Relaxed structures from a DFT study of an O vacancy holding one H in amorphous In-Ga-Zn oxide (In:Ga:Zn = 2:1:3)

They can include metastable forms and reference structures, such as a clean host or a free molecule. Learned potentials proposed many of the starting structures, and made any amorphous part.

A periodic cell (Ga12HIn24O89Zn36, charge +1), relaxed in r2SCAN:
162
Lattice="12.759 0 0 0 12.759 0 0 0 12.759" pbc="T T T"
O 0.706 2.761 0.036
Zn 4.56 3.305 0.038
Ga 9.357 5.075 0.038
O 3.257 1.909 0.181
O 5.662 0.383 0.428
Zn 9.077 0.381 0.49
O 3.331 4.74 0.537
Zn 11.806 6.373 0.558
Zn 1.356 11.623 0.593
Zn 11.577 2.714 0.683
Ga 12.086 9.418 0.717
In 1.277 4.68 0.995
O 5.735 6.873 1.035
O 10.814 10.716 0.966
Zn 6.491 11.386 0.952
O 5.289 9.845 1.272
O 0.946 9.892 1.31
Zn 2.102 8.45 1.442
O 11.944 4.645 1.547
Zn 1.867 1.831 1.585
Zn 6.506 4.996 1.555
O 11.469 7.915 1.635
O 9.345 5.952 1.746
Zn 9.468 7.946 1.725
O 5.431 3.302 1.858
O 1.128 0.131 1.982
O 1.541 6.648 2.142
In 5.59 1.182 2.344
O 8.99 12.555 2.334
Zn 5.631 8.29 2.397
Ga 9.988 11.053 2.589
O 11.438 2.024 2.685
H 8.371 2.534 2.747
Zn 4.221 10.617 2.654
O 1.706 3.523 2.789
O 9.156 9.443 2.918
O 5.765 11.854 2.895
O 3.59 1.367 3.016
O 3.435 8.489 2.995
Zn 9.632 1.459 3.06
Zn 12.544 7.31 3.13
In 3.755 3.554 3.199
Zn 12.549 0.48 3.298
Ga 2.858 6.741 3.431
In 11.767 4.007 3.531
O 7.14 4.95 3.458
Ga 8.875 5.606 3.474
O 4.209 5.554 3.64
O 2.844 11.094 3.792
O 11.239 11.649 3.896
O 6.506 8.068 4.039
O 0.225 8.93 4.037
Ga 2.787 0.138 4.151
O 6.295 1.426 4.345
O 12.221 5.898 4.296
Zn 5.968 6.234 4.365
O 9.684 4.25 4.491
In 7.864 2.915 4.599
O 9.248 6.958 4.638
O 1.222 0.865 4.828
In 8.393 8.867 4.816
In 2.133 9.348 4.787
Ga 11.939 10.137 4.899
In 6.105 12.026 4.93
O 9.403 1.376 5.086
O 2.273 7.022 5.149
O 7.984 11.063 5.177
O 12.34 3.254 5.341
O 3.61 3.297 5.365
O 4.017 0.073 5.624
In 1.552 2.938 5.678
In 9.773 12.101 5.667
O 10.366 9.864 5.808
O 0.55 10.817 5.907
Zn 10.944 2.158 6.041
Zn 3.526 5.505 6.018
Zn 9.888 5.715 5.997
In 0.464 6.231 6.056
In 5.147 1.919 6.164
O 5.288 6.304 6.22
O 5.463 10.222 6.203
O 6.701 3.339 6.262
Zn 0.615 12.699 6.523
O 11.443 0.283 6.644
Zn 5.599 8.256 6.591
O 2.762 9.461 6.746
O 7.633 8.553 6.837
O 1.887 4.881 6.92
O 6.348 12.693 7.014
Zn 6.545 5.037 7.129
O 11.4 5.695 7.14
O 0.048 8.034 7.15
In 3.808 11.208 7.097
In 7.35 10.71 7.258
O 0.953 2.051 7.49
O 8.457 5.475 7.461
In 0.929 9.834 7.791
Zn 10.368 9.899 7.821
O 9.262 11.58 7.785
O 10.648 2.677 7.92
O 2.002 12.098 7.996
O 4.476 1.765 8.186
Ga 11.577 7.157 8.207
Zn 9.32 3.973 8.338
Zn 8.208 7.343 8.281
O 5.162 8.075 8.587
O 10.046 8.146 8.612
In 10.864 0.064 8.662
In 2.446 1.331 8.72
Ga 12.342 2.712 8.663
O 11.905 10.821 8.678
Zn 5.624 0.233 8.776
O 5.481 4.952 8.823
Zn 1.797 4.84 8.991
O 4.3 11.016 9.196
O 7.158 10.253 9.254
Ga 4.537 6.543 9.386
Zn 4.593 3.283 9.499
O 0.038 4.199 9.546
Ga 5.472 9.612 9.613
O 12.413 1.15 9.676
O 2.67 3.236 9.792
O 2.726 6.396 9.754
O 1.498 9.481 9.8
O 12.182 6.946 9.883
O 8.543 3.503 10.008
O 9.505 0.641 10.136
O 8.008 6.877 10.203
In 2.298 11.33 10.328
O 6.474 0.131 10.382
In 8.213 11.72 10.362
O 2.781 0.589 10.611
In 6.991 4.783 10.55
Zn 11.961 10.428 10.601
O 9.874 10.234 10.7
In 10.055 8.006 10.802
Zn 11.907 5.178 10.902
In 1.183 7.654 10.863
O 5.357 6.275 11.066
Ga 9.431 2.255 11.236
O 5.612 3.186 11.173
O 5.614 9.091 11.355
Zn 12.192 0.548 11.511
Zn 2.04 2.422 11.452
O 0.423 11.69 11.537
Zn 6.534 1.483 11.704
O 12.062 8.813 11.733
O 10.46 6.252 11.872
In 6.93 7.536 11.975
O 10.388 3.704 12.093
O 0.608 5.982 12.161
Zn 3.947 0.245 12.263
O 2.81 8.14 12.377
Zn 4.157 9.661 12.437
O 3.111 11.248 12.351
O 10.753 1.151 12.515
O 8.161 1.935 12.535
O 8.01 11.575 12.543
O 7.538 5.204 12.589
In 3.995 6.482 12.596
Zn 9.321 10.208 12.595
O 8.728 8.357 12.685

A periodic cell (Ga12HIn24O89Zn36, charge +1), relaxed in HSE06:
162
Lattice="12.759 0 0 0 12.759 0 0 0 12.759" pbc="T T T"
O 0.702 2.792 0.015
Zn 4.532 3.308 0.049
Ga 9.367 5.085 0.032
O 3.241 1.908 0.162
O 5.63 0.39 0.448
Zn 9.079 0.37 0.493
O 3.322 4.762 0.521
Zn 11.804 6.373 0.53
Zn 1.327 11.6 0.579
Zn 11.58 2.711 0.671
Ga 12.054 9.39 0.676
In 1.275 4.687 0.985
O 5.731 6.876 1.04
O 10.796 10.688 0.972
Zn 6.475 11.406 0.982
O 0.92 9.853 1.243
O 5.278 9.863 1.29
Zn 2.095 8.437 1.423
Zn 1.851 1.832 1.562
O 11.955 4.662 1.552
Zn 6.512 4.989 1.558
O 11.467 7.9 1.626
O 9.342 5.949 1.743
Zn 9.475 7.944 1.74
O 1.076 0.145 1.922
O 5.399 3.308 1.873
O 1.547 6.652 2.147
O 9.009 12.549 2.334
In 5.555 1.189 2.354
Zn 5.622 8.299 2.399
Ga 9.993 11.044 2.598
O 11.436 2.037 2.679
O 1.714 3.523 2.745
Zn 4.216 10.631 2.68
H 8.356 2.532 2.768
O 9.152 9.442 2.928
O 5.752 11.871 2.928
O 3.578 1.365 3.04
O 3.425 8.505 2.986
Zn 9.649 1.441 3.081
Zn 12.552 7.318 3.127
In 3.727 3.561 3.201
Zn 12.567 0.495 3.295
Ga 2.849 6.769 3.437
In 11.767 4.015 3.522
O 7.136 4.967 3.451
Ga 8.872 5.602 3.468
O 4.167 5.554 3.695
O 2.832 11.115 3.812
O 11.23 11.645 3.907
O 6.495 8.08 4.049
O 0.227 8.95 4.026
Ga 2.816 0.149 4.211
O 6.285 1.438 4.332
O 12.237 5.895 4.292
Zn 5.962 6.239 4.369
O 9.683 4.252 4.48
In 7.874 2.901 4.597
O 9.229 6.955 4.632
O 1.236 0.864 4.846
In 8.387 8.865 4.815
In 2.115 9.378 4.792
Ga 11.934 10.137 4.904
In 6.129 12.047 4.947
O 9.399 1.365 5.093
O 2.257 7.062 5.146
O 7.988 11.056 5.176
O 12.344 3.222 5.307
O 3.575 3.275 5.35
O 4.055 0.069 5.664
In 1.534 2.942 5.714
In 9.772 12.092 5.672
O 10.363 9.851 5.799
O 0.534 10.815 5.92
Zn 3.512 5.551 5.99
Zn 9.891 5.72 5.992
In 0.458 6.257 6.045
In 5.128 1.959 6.11
Zn 10.941 2.154 6.053
O 6.698 3.346 6.23
O 5.296 6.304 6.23
O 5.477 10.25 6.252
Zn 0.609 12.698 6.538
Zn 5.631 8.26 6.616
O 11.429 0.278 6.662
O 2.752 9.486 6.736
O 7.663 8.565 6.849
O 1.875 4.9 6.892
O 6.46 12.735 6.976
Zn 6.555 5.03 7.13
O 11.41 5.723 7.126
O 0.031 8.059 7.121
In 3.821 11.194 7.154
In 7.363 10.711 7.262
O 0.98 2.045 7.519
O 8.467 5.474 7.468
In 0.93 9.826 7.787
Zn 10.375 9.866 7.804
O 9.271 11.552 7.762
O 10.664 2.714 7.911
O 2.026 12.118 7.983
O 4.525 1.815 8.15
Ga 11.617 7.157 8.22
Zn 8.243 7.331 8.288
Zn 9.323 3.974 8.365
O 5.2 8.059 8.602
In 10.836 0.017 8.667
Zn 5.86 0.454 8.694
In 2.515 1.325 8.702
Ga 12.341 2.668 8.677
O 10.09 8.121 8.665
O 11.895 10.801 8.667
O 5.532 4.955 8.846
Zn 1.79 4.831 8.978
O 4.203 10.901 9.237
O 7.116 10.308 9.253
Ga 4.573 6.533 9.393
Zn 4.605 3.311 9.509
O 0.07 4.122 9.586
Ga 5.463 9.602 9.628
O 12.353 1.104 9.663
O 2.767 6.378 9.735
O 2.694 3.225 9.768
O 12.372 6.862 9.806
O 1.445 9.484 9.805
O 8.532 3.498 10.025
O 9.466 0.629 10.119
O 8.014 6.905 10.226
In 2.286 11.317 10.331
O 6.46 0.161 10.371
In 8.181 11.721 10.394
O 2.732 0.582 10.597
In 6.994 4.77 10.581
Zn 11.968 10.372 10.573
O 9.823 10.237 10.703
In 1.249 7.634 10.837
In 9.97 8.02 10.837
Zn 11.972 5.203 10.88
O 5.37 6.266 11.08
O 5.609 3.192 11.192
Ga 9.421 2.24 11.254
Zn 2.022 2.421 11.428
O 5.628 9.078 11.367
Zn 12.165 0.502 11.495
O 0.401 11.654 11.521
Zn 6.519 1.482 11.733
O 11.979 8.766 11.7
O 10.472 6.237 11.821
In 6.922 7.529 11.99
O 10.353 3.685 12.131
O 0.635 6.008 12.171
Zn 3.919 0.242 12.252
O 3.1 11.243 12.342
O 2.835 8.132 12.364
Zn 4.171 9.672 12.439
O 10.742 1.143 12.492
O 8.152 1.917 12.545
O 7.546 5.213 12.593
In 4.011 6.484 12.598
Zn 9.299 10.212 12.601
O 7.984 11.575 12.554
O 8.709 8.352 12.704

A periodic cell (Ga12In24O90Zn36), relaxed in r2SCAN:
162
Lattice="12.759 0 0 0 12.759 0 0 0 12.759" pbc="T T T"
O 0.686 2.779 0.038
Zn 4.55 3.34 0.058
Ga 9.352 5.09 0.056
O 3.24 1.956 0.171
O 3.279 4.777 0.427
Zn 9.085 0.426 0.483
O 5.697 0.493 0.493
Zn 11.807 6.382 0.573
Zn 1.35 11.653 0.608
Zn 11.57 2.729 0.698
Ga 12.108 9.422 0.72
In 1.275 4.685 1.007
O 10.841 10.717 0.963
Zn 6.548 11.499 0.999
O 5.724 6.946 1.068
O 0.959 9.915 1.319
O 5.298 9.953 1.307
Zn 2.126 8.482 1.462
Zn 1.931 1.85 1.621
O 11.944 4.659 1.565
Zn 6.528 5.018 1.588
O 11.479 7.929 1.643
Zn 9.478 7.952 1.743
O 5.375 3.428 1.847
O 9.347 5.958 1.77
O 1.107 0.182 1.966
O 1.529 6.664 2.139
O 8.999 12.504 2.29
In 6.033 1.395 2.397
Zn 5.547 8.377 2.438
Zn 4.304 10.873 2.631
Ga 10.021 11.046 2.587
O 11.391 2.052 2.689
O 7.931 2.398 2.668
O 1.751 3.532 2.795
O 9.187 9.444 2.942
O 5.905 11.981 2.913
O 3.726 1.368 3.002
Zn 9.575 1.448 3.015
O 3.436 8.474 3.006
Zn 12.551 7.34 3.144
Zn 12.545 0.537 3.295
In 3.793 3.509 3.262
Ga 2.823 6.741 3.448
In 11.686 4.039 3.543
O 7.075 5.075 3.498
Ga 8.823 5.628 3.491
O 4.146 5.543 3.752
O 2.889 11.163 3.77
O 11.255 11.673 3.895
O 0.247 8.967 4.036
O 6.457 8.161 4.075
Ga 2.855 0.221 4.161
O 12.203 5.925 4.301
Zn 5.913 6.327 4.386
O 9.643 4.27 4.495
O 6.213 1.426 4.567
O 9.227 6.993 4.639
In 7.818 2.922 4.684
O 1.244 0.908 4.806
In 8.366 8.904 4.824
In 2.174 9.402 4.76
Ga 11.958 10.171 4.903
In 6.085 12.074 4.982
O 9.394 1.391 5.078
O 2.241 7.077 5.156
O 7.975 11.09 5.21
O 12.315 3.271 5.33
O 3.597 3.303 5.429
O 3.976 0.095 5.697
In 1.53 2.977 5.669
In 9.773 12.122 5.662
O 10.384 9.898 5.813
O 0.573 10.853 5.903
Zn 10.924 2.171 6.031
Zn 3.512 5.52 5.997
Zn 9.864 5.768 6.002
In 0.45 6.284 6.058
O 5.452 10.245 6.214
In 5.125 1.953 6.285
O 5.261 6.356 6.256
O 6.702 3.381 6.376
Zn 0.636 12.736 6.498
O 11.455 0.302 6.638
Zn 5.58 8.301 6.607
O 2.766 9.49 6.739
O 1.861 4.919 6.913
O 7.627 8.586 6.855
O 11.385 5.738 7.134
In 3.808 11.234 7.123
O 6.297 12.66 7.116
Zn 6.527 5.107 7.156
O 0.038 8.077 7.17
In 7.345 10.737 7.288
O 0.941 2.078 7.478
O 8.45 5.532 7.472
In 0.943 9.873 7.798
Zn 10.375 9.925 7.821
O 9.271 11.603 7.794
O 10.636 2.712 7.908
O 1.986 12.107 8.025
Ga 11.57 7.186 8.22
O 4.442 1.764 8.27
Zn 9.302 4.01 8.321
Zn 8.199 7.39 8.305
Ga 12.329 2.75 8.645
O 5.157 8.114 8.616
O 10.042 8.18 8.624
In 10.892 0.076 8.657
O 11.913 10.844 8.687
In 2.392 1.35 8.756
Zn 5.529 0.184 8.867
O 5.459 4.986 8.85
Zn 1.778 4.878 8.985
O 4.314 11.046 9.23
O 7.179 10.26 9.287
Ga 4.525 6.578 9.409
Zn 4.566 3.313 9.535
O 0.01 4.242 9.526
O 12.44 1.188 9.667
O 2.709 6.434 9.746
Ga 5.489 9.636 9.651
O 2.637 3.273 9.796
O 1.514 9.511 9.811
O 12.168 6.967 9.895
O 8.55 3.557 10.004
O 9.526 0.678 10.105
O 8.009 6.92 10.224
O 6.484 0.144 10.418
In 2.31 11.359 10.365
In 8.229 11.761 10.363
O 2.793 0.614 10.635
In 6.983 4.817 10.567
Zn 11.963 10.459 10.616
O 9.891 10.259 10.713
In 10.054 8.031 10.817
Zn 11.894 5.191 10.92
In 1.177 7.678 10.876
O 5.358 6.319 11.084
Ga 9.45 2.288 11.205
O 5.609 3.226 11.186
O 5.618 9.123 11.393
Zn 12.233 0.605 11.516
Zn 2.032 2.464 11.465
O 0.428 11.719 11.544
Zn 6.519 1.517 11.715
O 12.085 8.833 11.734
O 10.448 6.282 11.897
In 6.936 7.565 12.013
O 10.4 3.739 12.085
O 0.595 6 12.166
Zn 3.974 0.287 12.364
O 2.815 8.188 12.387
O 3.124 11.297 12.392
O 10.767 1.179 12.498
O 8.181 1.951 12.474
Zn 4.174 9.709 12.481
O 8.026 11.607 12.527
O 7.533 5.251 12.604
In 4.005 6.532 12.625
Zn 9.327 10.24 12.608
O 8.739 8.388 12.707

A periodic cell (Ga12HIn24O89Zn36, charge -1), relaxed in r2SCAN:
162
Lattice="12.759 0 0 0 12.759 0 0 0 12.759" pbc="T T T"
O 3.217 2.109 0.17
Zn 4.598 3.465 0.159
O 7.485 4.591 0.225
O 5.489 0.376 0.399
Zn 9.203 0.302 0.477
Zn 10.544 5.524 0.462
O 3.331 4.907 0.58
Ga 12.053 9.254 0.642
Zn 1.255 11.606 0.572
Zn 11.583 2.645 0.732
Ga 8.641 3.295 0.944
O 10.875 10.655 0.947
In 1.257 4.96 1.047
Zn 6.413 11.489 0.97
O 0.947 9.788 1.104
O 6.096 7.02 1.26
O 5.289 9.893 1.282
Zn 2.246 8.465 1.358
Zn 1.799 1.896 1.509
O 12.013 4.635 1.489
O 11.435 7.764 1.456
Zn 6.417 5.171 1.736
Zn 9.496 7.971 1.8
O 1.121 0.162 1.928
O 9.3 6.059 1.888
O 5.337 3.484 1.985
H 7.405 1.485 2.086
O 1.584 6.764 2.179
O 9.246 12.636 2.338
In 5.7 1.288 2.36
Zn 5.701 8.399 2.512
Ga 10.121 11.076 2.588
O 11.542 2.044 2.698
O 1.675 3.58 2.699
Zn 4.222 10.686 2.666
Zn 9.584 1.736 2.867
O 3.65 1.408 3.001
Zn 12.49 7.345 2.966
O 3.482 8.577 2.985
O 9.217 9.504 2.959
O 5.743 11.895 2.951
Zn 12.598 0.492 3.319
In 3.7 3.583 3.257
Ga 2.912 6.849 3.447
In 11.825 4.043 3.497
Ga 8.905 5.64 3.577
O 7.169 4.933 3.681
O 4.169 5.602 3.842
O 2.812 11.174 3.774
O 11.329 11.655 3.927
O 0.217 8.955 3.976
Ga 2.85 0.219 4.16
O 12.266 5.958 4.218
O 6.461 8.163 4.259
O 6.309 1.529 4.507
Zn 6.005 6.274 4.472
O 9.724 4.278 4.595
In 7.863 2.997 4.723
O 1.27 0.945 4.816
O 9.232 6.993 4.764
In 2.116 9.436 4.765
O 9.421 1.482 4.93
In 8.47 8.938 4.871
Ga 11.963 10.114 4.933
In 6.136 12.12 4.957
O 2.291 7.189 5.149
O 8.022 11.152 5.166
O 12.373 3.34 5.332
O 3.62 3.295 5.411
O 4.044 0.124 5.648
In 9.822 12.191 5.578
In 1.569 3.035 5.705
O 10.373 9.886 5.805
O 0.556 10.906 5.89
Zn 10.914 2.284 5.983
Zn 3.557 5.644 6.019
In 0.469 6.397 5.978
Zn 9.95 5.774 6.09
O 5.52 10.302 6.239
In 5.194 1.982 6.259
O 5.347 6.345 6.349
O 6.786 3.372 6.448
Zn 0.634 0.042 6.502
Zn 5.749 8.339 6.526
O 11.448 0.411 6.594
O 2.765 9.556 6.724
O 1.899 5.027 6.861
O 7.768 8.662 6.918
O 12.697 8.263 6.98
O 6.379 0.007 7.058
In 3.828 11.274 7.089
Zn 6.668 5.098 7.211
O 11.511 5.813 7.16
In 7.412 10.824 7.266
O 0.982 2.135 7.487
O 8.556 5.598 7.557
O 9.344 11.633 7.694
In 0.938 9.945 7.775
Zn 10.394 9.915 7.81
O 10.667 2.845 7.854
O 2.027 12.221 7.988
Ga 11.733 7.276 8.234
O 4.53 1.831 8.256
Zn 9.34 4.072 8.446
Zn 8.264 7.425 8.385
In 10.879 0.108 8.625
Ga 12.343 2.798 8.626
O 5.388 8.162 8.59
In 2.49 1.476 8.721
O 10.188 8.167 8.75
O 11.904 10.878 8.694
Zn 5.595 0.213 8.823
Zn 1.83 5.046 8.921
O 5.818 4.958 8.979
O 4.377 11.142 9.165
O 7.229 10.363 9.258
Ga 4.956 6.578 9.384
Zn 4.724 3.378 9.547
O 0.234 6.896 9.473
O 12.366 1.231 9.613
O 0.192 4.169 9.588
Ga 5.541 9.73 9.6
O 3.145 6.329 9.687
O 1.679 9.619 9.704
O 2.785 3.406 9.764
O 9.451 0.704 10.012
O 8.66 3.542 10.116
In 2.266 11.482 10.315
O 6.506 0.211 10.401
O 7.966 6.98 10.35
In 8.211 11.804 10.428
O 2.737 0.72 10.613
Zn 11.773 10.674 10.671
Zn 12.303 5.479 10.776
O 9.805 10.323 10.764
In 7.164 4.788 10.904
In 9.901 8.004 10.915
In 1.118 8.049 10.952
Ga 9.533 2.223 11.204
O 5.435 6.314 11.227
O 5.618 3.225 11.269
Zn 2.089 2.658 11.404
O 5.653 9.278 11.354
Zn 12.503 0.873 11.54
O 10.726 6.215 11.46
O 0.389 11.795 11.491
O 12.012 8.897 11.56
Zn 6.409 1.481 11.787
In 3.371 6.209 11.803
O 1.134 6.034 11.938
In 6.795 7.704 12.151
Zn 3.774 0.358 12.339
O 2.871 8.216 12.264
O 3.05 11.306 12.333
O 10.754 1.107 12.354
Zn 4.152 9.738 12.431
O 8.17 1.845 12.479
O 10.133 3.626 12.525
O 0.569 2.454 12.568
O 7.985 11.614 12.612
O 8.73 8.385 12.734
Zn 9.279 10.235 12.678

A periodic cell (Ga12HIn24O89Zn36, charge -1), relaxed in HSE06:
162
Lattice="12.759 0 0 0 12.759 0 0 0 12.759" pbc="T T T"
O 3.214 2.093 0.153
Zn 4.576 3.462 0.166
O 7.482 4.574 0.231
O 5.476 0.376 0.406
Zn 9.196 0.297 0.485
O 3.309 4.912 0.515
Zn 10.537 5.502 0.461
Zn 1.249 11.598 0.562
Zn 11.59 2.645 0.725
Ga 12.041 9.264 0.66
Ga 8.633 3.278 0.954
In 1.269 4.988 1.047
O 10.854 10.65 0.965
Zn 6.409 11.502 0.98
O 0.94 9.785 1.102
O 6.115 7.023 1.242
O 5.28 9.906 1.286
Zn 2.242 8.463 1.351
Zn 1.791 1.901 1.485
O 12.036 4.637 1.487
O 11.433 7.784 1.484
Zn 6.419 5.168 1.736
Zn 9.495 7.967 1.795
O 1.115 0.167 1.906
O 9.306 6.053 1.896
O 5.303 3.499 1.996
H 7.365 1.5 2.064
O 1.596 6.769 2.184
O 9.236 12.637 2.346
In 5.679 1.288 2.367
Zn 5.725 8.402 2.489
Ga 10.098 11.074 2.603
O 11.563 2.052 2.697
O 1.699 3.588 2.657
Zn 4.227 10.683 2.694
Zn 9.617 1.724 2.888
O 3.654 1.404 3.018
Zn 12.499 7.352 2.98
O 3.475 8.588 2.983
O 9.198 9.502 2.964
O 5.736 11.9 2.975
Zn 12.62 0.495 3.316
In 3.688 3.577 3.278
In 11.84 4.046 3.489
Ga 2.911 6.871 3.457
Ga 8.904 5.633 3.578
O 7.168 4.936 3.683
O 2.81 11.182 3.794
O 4.139 5.604 3.87
O 11.308 11.655 3.937
O 0.213 8.97 3.988
Ga 2.868 0.224 4.187
O 12.298 5.946 4.216
O 6.472 8.159 4.243
O 6.317 1.525 4.508
Zn 5.999 6.277 4.477
O 9.723 4.274 4.59
In 7.859 2.993 4.71
O 1.282 0.938 4.829
O 9.226 6.987 4.761
In 2.098 9.457 4.766
O 9.416 1.486 4.941
In 8.472 8.93 4.872
Ga 11.95 10.122 4.939
In 6.156 12.126 4.965
O 2.279 7.218 5.151
O 8.032 11.155 5.168
O 12.39 3.319 5.305
O 3.603 3.244 5.405
In 9.819 12.202 5.585
O 4.063 0.112 5.665
In 1.568 3.032 5.729
O 10.368 9.872 5.804
O 0.535 10.905 5.905
Zn 10.915 2.295 5.99
Zn 3.545 5.707 6.015
In 0.468 6.409 5.977
Zn 9.943 5.767 6.09
O 5.532 10.306 6.246
In 5.201 1.975 6.251
O 6.776 3.371 6.42
O 5.354 6.35 6.356
Zn 0.627 0.039 6.506
Zn 5.77 8.342 6.541
O 11.438 0.417 6.605
O 2.751 9.576 6.713
O 1.901 5.038 6.838
O 7.781 8.669 6.917
O 6.407 0.005 7.049
O 12.71 8.265 6.991
O 11.517 5.843 7.144
In 3.835 11.263 7.088
Zn 6.667 5.081 7.217
In 7.422 10.827 7.259
O 0.997 2.143 7.506
O 8.557 5.588 7.562
O 9.349 11.634 7.676
O 10.684 2.883 7.85
In 0.938 9.945 7.774
Zn 10.396 9.914 7.805
O 2.037 12.223 7.982
O 4.547 1.822 8.243
Ga 11.741 7.285 8.236
Zn 8.287 7.416 8.386
Zn 9.338 4.069 8.473
In 10.868 0.1 8.623
Ga 12.348 2.799 8.635
O 5.399 8.156 8.601
In 2.52 1.462 8.701
O 11.899 10.882 8.693
Zn 5.617 0.201 8.813
O 10.195 8.164 8.762
Zn 1.853 5.016 8.905
O 5.835 4.95 8.992
O 4.39 11.137 9.145
O 7.227 10.388 9.247
Ga 4.977 6.569 9.388
O 0.223 6.932 9.491
O 12.329 1.235 9.607
Zn 4.734 3.364 9.55
O 0.195 4.186 9.573
Ga 5.552 9.732 9.592
O 2.793 3.38 9.744
O 3.168 6.302 9.668
O 1.661 9.633 9.704
O 9.447 0.688 10.012
O 8.656 3.537 10.137
In 2.239 11.487 10.313
O 6.514 0.212 10.4
O 7.97 6.973 10.36
In 8.206 11.803 10.439
O 2.73 0.708 10.587
Zn 11.761 10.661 10.666
Zn 12.325 5.5 10.776
O 9.791 10.312 10.763
In 7.153 4.766 10.923
In 9.896 7.989 10.923
In 1.098 8.075 10.966
Ga 9.524 2.208 11.216
O 5.435 6.313 11.228
O 5.616 3.219 11.278
O 5.662 9.271 11.343
Zn 2.091 2.635 11.389
Zn 12.484 0.868 11.531
O 10.734 6.218 11.466
O 0.377 11.793 11.483
O 12.003 8.903 11.582
Zn 6.408 1.471 11.793
In 3.36 6.23 11.773
O 1.133 6.071 11.945
In 6.798 7.699 12.134
Zn 3.771 0.345 12.327
O 2.867 8.225 12.252
O 3.043 11.3 12.306
O 10.741 1.104 12.351
Zn 4.163 9.741 12.42
O 8.166 1.836 12.485
O 0.561 2.438 12.541
O 10.123 3.613 12.542
O 7.984 11.608 12.613
O 8.726 8.377 12.727
Zn 9.274 10.226 12.672

A periodic cell (Ga12HIn24O89Zn36, charge +1), relaxed in r2SCAN:
162
Lattice="12.759 0 0 0 12.759 0 0 0 12.759" pbc="T T T"
O 0.696 2.733 0.019
Zn 4.576 3.291 0.053
O 3.262 1.901 0.207
O 5.66 0.367 0.415
Zn 9.065 0.43 0.518
O 3.344 4.734 0.495
Zn 11.795 6.406 0.533
Zn 1.361 11.619 0.623
Zn 11.548 2.746 0.676
Ga 12.087 9.443 0.722
In 1.296 4.697 0.893
Zn 6.492 11.365 0.941
O 5.72 6.859 1.006
O 10.813 10.743 0.973
O 5.306 9.819 1.236
O 0.951 9.886 1.324
Zn 2.125 8.456 1.413
O 11.983 4.67 1.479
Zn 6.489 4.992 1.524
Zn 1.827 1.814 1.565
O 11.476 7.935 1.639
O 9.37 6.027 1.669
Zn 9.473 8.018 1.688
O 5.406 3.284 1.901
O 1.105 0.121 2.011
O 1.599 6.649 2.084
In 5.479 1.127 2.329
Zn 5.636 8.27 2.372
O 9.015 12.645 2.369
Zn 4.192 10.559 2.615
Ga 9.981 11.107 2.59
O 11.437 2.057 2.686
O 1.635 3.545 2.751
O 9.135 9.495 2.898
O 5.727 11.803 2.867
O 3.498 1.363 3.011
O 3.473 8.483 2.954
Zn 12.588 7.323 3.092
Zn 9.635 1.517 3.189
In 3.7 3.534 3.218
Zn 12.508 0.478 3.312
In 12.176 3.982 3.445
O 7.18 5.037 3.383
Ga 8.898 5.69 3.385
Ga 2.864 6.754 3.422
O 4.179 5.523 3.682
O 2.816 11.067 3.755
O 11.248 11.647 3.898
O 6.506 8.077 4.022
Ga 2.711 0.105 4.138
O 0.232 8.915 4.058
O 12.536 5.867 4.237
H 9.669 3.622 4.265
O 10.076 4.51 4.292
Zn 5.976 6.233 4.342
O 6.11 1.291 4.362
In 7.63 2.738 4.48
O 9.273 6.999 4.602
O 1.178 0.864 4.843
In 8.372 8.894 4.795
In 2.141 9.353 4.814
Ga 11.947 10.137 4.897
In 6.031 11.928 4.917
O 9.454 1.324 5.173
O 2.352 7.089 5.157
O 7.96 11.059 5.193
O 12.358 3.233 5.349
O 3.574 3.265 5.373
O 3.918 0.023 5.631
In 9.783 12.07 5.709
In 1.551 2.941 5.772
O 10.371 9.876 5.817
O 0.565 10.813 5.898
Zn 3.559 5.495 5.989
Zn 9.876 5.844 6.018
Zn 11.012 2.103 6.08
In 0.537 6.296 6.071
In 5.055 1.835 6.207
O 6.593 3.27 6.209
O 5.323 6.281 6.2
O 5.436 10.174 6.181
Zn 0.632 12.682 6.535
Zn 5.604 8.226 6.567
O 11.476 0.243 6.705
O 7.635 8.541 6.824
O 2.755 9.466 6.782
O 1.923 4.909 6.934
O 6.223 12.613 7.04
Zn 6.539 4.962 7.091
O 11.425 5.745 7.084
In 3.811 11.2 7.12
O 0.059 8.072 7.151
In 7.331 10.695 7.262
O 8.457 5.447 7.412
O 0.936 2.049 7.542
In 0.928 9.867 7.807
Zn 10.354 9.905 7.84
O 9.241 11.574 7.817
O 10.661 2.672 7.939
O 1.984 12.077 8.04
O 4.434 1.72 8.231
Ga 11.584 7.183 8.189
Zn 9.309 3.95 8.313
Zn 8.186 7.332 8.272
O 5.166 8.06 8.565
O 10.031 8.14 8.594
In 10.875 0.058 8.703
Ga 12.333 2.717 8.715
O 11.898 10.816 8.698
Zn 5.553 0.162 8.831
In 2.41 1.311 8.765
O 5.479 4.923 8.799
Zn 1.809 4.844 8.999
O 4.306 11.011 9.22
O 7.154 10.24 9.258
Ga 4.547 6.523 9.36
Zn 4.585 3.265 9.503
O 0.036 4.233 9.536
Ga 5.471 9.586 9.603
O 12.425 1.157 9.724
O 2.661 3.233 9.809
O 2.74 6.395 9.756
O 1.492 9.491 9.812
O 12.184 6.982 9.863
O 8.53 3.493 9.986
O 9.497 0.651 10.144
O 8.004 6.863 10.18
O 6.483 0.13 10.396
In 2.292 11.322 10.36
In 8.212 11.722 10.355
In 6.98 4.768 10.531
O 2.786 0.577 10.643
Zn 11.968 10.439 10.618
O 9.873 10.255 10.689
In 1.19 7.666 10.844
In 10.049 8.033 10.783
Zn 11.89 5.212 10.871
O 5.364 6.258 11.038
Ga 9.426 2.264 11.232
O 5.605 3.175 11.176
O 5.609 9.06 11.338
Zn 2.058 2.412 11.466
Zn 12.209 0.568 11.565
O 0.422 11.696 11.568
Zn 6.546 1.482 11.71
O 12.049 8.826 11.743
O 10.46 6.276 11.834
In 6.935 7.52 11.961
O 10.384 3.728 12.061
O 0.603 6.012 12.119
Zn 3.95 0.236 12.265
O 2.812 8.148 12.343
Zn 4.166 9.657 12.416
O 3.11 11.239 12.378
O 10.74 1.177 12.52
O 8.156 1.982 12.548
O 7.532 5.209 12.564
In 3.99 6.486 12.553
O 8.724 8.389 12.646
Zn 9.33 10.241 12.586
O 8.023 11.609 12.558
Ga 9.354 5.102 12.755
